Relaxed structures: Imma Zn2SnO4(001) [spinel (100)] on I-42d AgAlSe2(101)

2 cells of Zn2SnO4(001) on 2 of AgAlSe2(101), with [100] along [010]; the film is strained by −0.1% and −0.5% in the plane and +0.5% along its normal. The learned potential PET-MAD placed the film on the substrate, for up to three pairs of terminations. DFT then relaxed up to 6 Å on each side of the interface, with the rest of the substrate held and the rest of the film rigid, and the same atoms of each slab alone.

The interface (Ag16Al16O96Se32Sn24Zn48), relaxed in r2SCAN+rVV10:
232
Lattice="5.9761 0 0 0 12.4091 0 0 0 60.48" pbc="T T F"
Se 1.581 0.528 7.297
Se 4.569 6.733 7.297
Se 1.657 4.367 8.121
Se 4.645 10.572 8.121
Al 2.615 2.254 8.405
Al 5.603 8.458 8.405
Al 3.016 6.144 8.957
Al 0.028 12.348 8.957
Se 4.627 1.885 9.544
Se 1.639 8.09 9.544
Ag 0.173 3.979 10.25
Ag 3.161 10.183 10.25
Se 4.255 5.691 10.976
Se 1.267 11.896 10.976
Ag 3 1.404 11.563
Ag 0.012 7.609 11.563
Se 1.494 3.408 12.467
Se 4.482 9.613 12.467
Al 2.988 5.214 12.931
Al 0 11.418 12.931
Se 4.7 0.92 13.585
Se 1.712 7.125 13.585
Al 0 2.831 14.24
Al 2.988 9.036 14.24
Se 4.482 4.637 14.704
Se 1.494 10.842 14.704
Ag 2.988 0.448 15.549
Ag 0 6.653 15.549
Se 1.276 2.359 16.204
Se 4.264 8.564 16.204
Ag 2.988 4.27 16.859
Ag 0 10.475 16.859
Se 4.482 0.082 17.704
Se 1.494 6.286 17.704
Al 0 1.887 18.168
Al 2.988 8.092 18.168
Se 4.7 3.798 18.823
Se 1.712 10.003 18.823
Al 0 5.709 19.477
Al 2.988 11.914 19.477
Se 1.494 1.311 19.941
Se 4.482 7.515 19.941
Ag 2.988 3.326 20.787
Ag 0 9.531 20.787
Se 1.276 5.237 21.441
Se 4.264 11.442 21.441
Ag 3.049 7.066 22.133
Ag 0.168 0.778 22.165
Se 4.528 2.811 22.824
Se 1.588 9.136 22.881
Al 0.002 4.621 23.359
Al 3.075 10.93 23.456
Se 4.846 6.634 24
Se 1.646 0.286 24.269
Al 3.052 2.219 24.614
Al 0.142 8.58 24.699
Se 1.616 4.088 25.039
Se 4.735 10.502 25.174
Ag 2.776 6.441 25.429
Ag 2.885 9.256 26.28
Se 4.296 1.651 26.47
Ag 0.678 0.205 26.767
Se 0.973 7.689 26.751
Ag 0.358 3.273 27.029
Zn 3.188 1.713 28.549
Zn 2.518 7.904 28.695
O 0.129 0.054 28.919
O 0.013 9.61 29.141
O 0.021 3.357 29.159
O 0.006 6.206 29.179
Zn 4.666 11.011 29.218
Zn 1.373 4.828 29.324
Zn 4.623 4.837 29.286
O 2.992 9.62 29.332
Zn 1.403 10.97 29.277
O 3.089 12.38 29.345
O 3.017 3.433 29.357
O 2.975 6.197 29.354
Zn 5.904 7.918 30.037
Zn 0.077 1.649 30.073
O 1.643 7.915 31.349
Sn 3.049 0.135 31.401
O 1.655 1.68 31.364
O 4.434 1.691 31.352
Sn 3.032 3.251 31.407
O 1.634 4.789 31.446
O 4.407 4.804 31.428
Sn 3.012 6.346 31.424
O 4.394 7.903 31.397
Sn 3.034 9.467 31.406
O 1.64 11.018 31.409
O 4.439 11.005 31.397
Zn 0.03 4.801 32.63
Zn 0.047 10.997 32.623
O 3.042 0.254 33.434
O 3.038 3.127 33.439
O 3.022 9.351 33.437
O 3.016 6.465 33.454
Zn 1.523 7.908 33.55
Zn 1.542 1.69 33.562
Zn 4.535 1.693 33.558
Zn 4.516 7.903 33.566
O 0.049 0.249 33.694
O 0.046 3.136 33.694
O 0.035 6.461 33.697
O 0.038 9.345 33.695
Zn 3.031 4.798 34.501
Zn 3.031 11.003 34.501
Sn 0.043 0.144 35.732
O 1.444 1.696 35.725
O 4.617 1.696 35.725
Sn 0.042 3.248 35.731
O 1.445 4.798 35.739
O 4.616 4.798 35.739
Sn 0.043 6.349 35.732
O 1.444 7.901 35.725
O 4.617 7.901 35.725
Sn 0.042 9.452 35.731
O 1.445 11.003 35.739
O 4.616 11.003 35.739
Zn 3.031 1.696 36.961
Zn 3.031 7.9 36.961
O 0.043 0.041 37.771
O 0.043 3.351 37.772
O 0.043 6.245 37.771
O 0.043 9.555 37.772
Zn 1.537 4.798 37.907
Zn 4.525 4.798 37.907
Zn 1.537 11.002 37.907
Zn 4.525 11.002 37.907
O 3.03 0.041 38.04
O 3.031 3.351 38.04
O 3.03 6.245 38.04
O 3.031 9.555 38.04
Zn 0.043 1.696 38.851
Zn 0.043 7.9 38.851
Sn 3.03 0.145 40.081
O 1.628 1.696 40.089
O 4.433 1.696 40.089
Sn 3.031 3.247 40.082
O 1.629 4.798 40.075
O 4.432 4.798 40.075
Sn 3.03 6.35 40.081
O 1.628 7.9 40.089
O 4.433 7.9 40.089
Sn 3.031 9.451 40.082
O 1.629 11.003 40.075
O 4.432 11.003 40.075
Zn 0.042 4.798 41.312
Zn 0.042 11.003 41.312
O 3.031 0.248 42.122
O 3.031 3.143 42.122
O 3.031 6.453 42.122
O 3.031 9.348 42.122
Zn 1.537 1.696 42.257
Zn 4.525 1.695 42.257
Zn 1.537 7.9 42.257
Zn 4.525 7.9 42.257
O 0.043 0.248 42.391
O 0.042 3.143 42.391
O 0.043 6.453 42.391
O 0.042 9.348 42.391
Zn 3.031 4.798 43.201
Zn 3.031 11.003 43.201
Sn 0.043 0.144 44.432
O 1.444 1.696 44.426
O 4.617 1.696 44.426
Sn 0.042 3.248 44.431
O 1.445 4.798 44.439
O 4.616 4.798 44.439
Sn 0.043 6.349 44.432
O 1.444 7.901 44.426
O 4.617 7.901 44.426
Sn 0.042 9.452 44.431
O 1.445 11.003 44.439
O 4.616 11.003 44.439
Zn 3.031 1.696 45.662
Zn 3.031 7.9 45.662
O 0.043 0.041 46.472
O 0.043 3.351 46.472
O 0.043 6.245 46.472
O 0.043 9.555 46.472
Zn 1.537 4.798 46.607
Zn 4.525 4.798 46.607
Zn 1.537 11.002 46.607
Zn 4.525 11.002 46.607
O 3.03 0.041 46.741
O 3.031 3.351 46.741
O 3.03 6.245 46.741
O 3.031 9.555 46.741
Zn 0.043 1.696 47.552
Zn 0.043 7.9 47.552
O 1.638 4.796 48.739
O 4.422 4.797 48.739
O 1.638 11.001 48.739
O 4.422 11.002 48.739
Sn 3.03 0.144 48.782
O 1.636 1.694 48.789
O 4.424 1.695 48.788
Sn 3.031 3.246 48.783
Sn 3.03 6.348 48.782
O 1.636 7.899 48.789
O 4.424 7.899 48.788
Sn 3.031 9.45 48.783
Zn 0.042 4.796 49.925
Zn 0.042 11.001 49.925
O 3.026 0.224 50.836
O 3.028 3.163 50.835
O 3.026 6.429 50.836
O 3.028 9.368 50.835
O 0.039 0.246 50.963
Zn 1.561 1.695 50.962
Zn 4.492 1.694 50.966
O 0.038 3.144 50.964
O 0.039 6.451 50.963
Zn 1.561 7.899 50.962
Zn 4.492 7.899 50.966
O 0.038 9.348 50.964
Zn 3.03 4.795 51.999
Zn 3.03 11 51.999
Sn 0.041 0.139 52.971
Sn 0.04 3.25 52.971
Sn 0.041 6.343 52.971
Sn 0.04 9.454 52.971
O 1.362 1.694 53.117
O 4.694 1.694 53.118
O 1.362 7.898 53.117
O 4.694 7.898 53.118
O 1.38 4.797 53.184
O 4.676 4.796 53.188
O 1.38 11.001 53.184
O 4.676 11.001 53.188
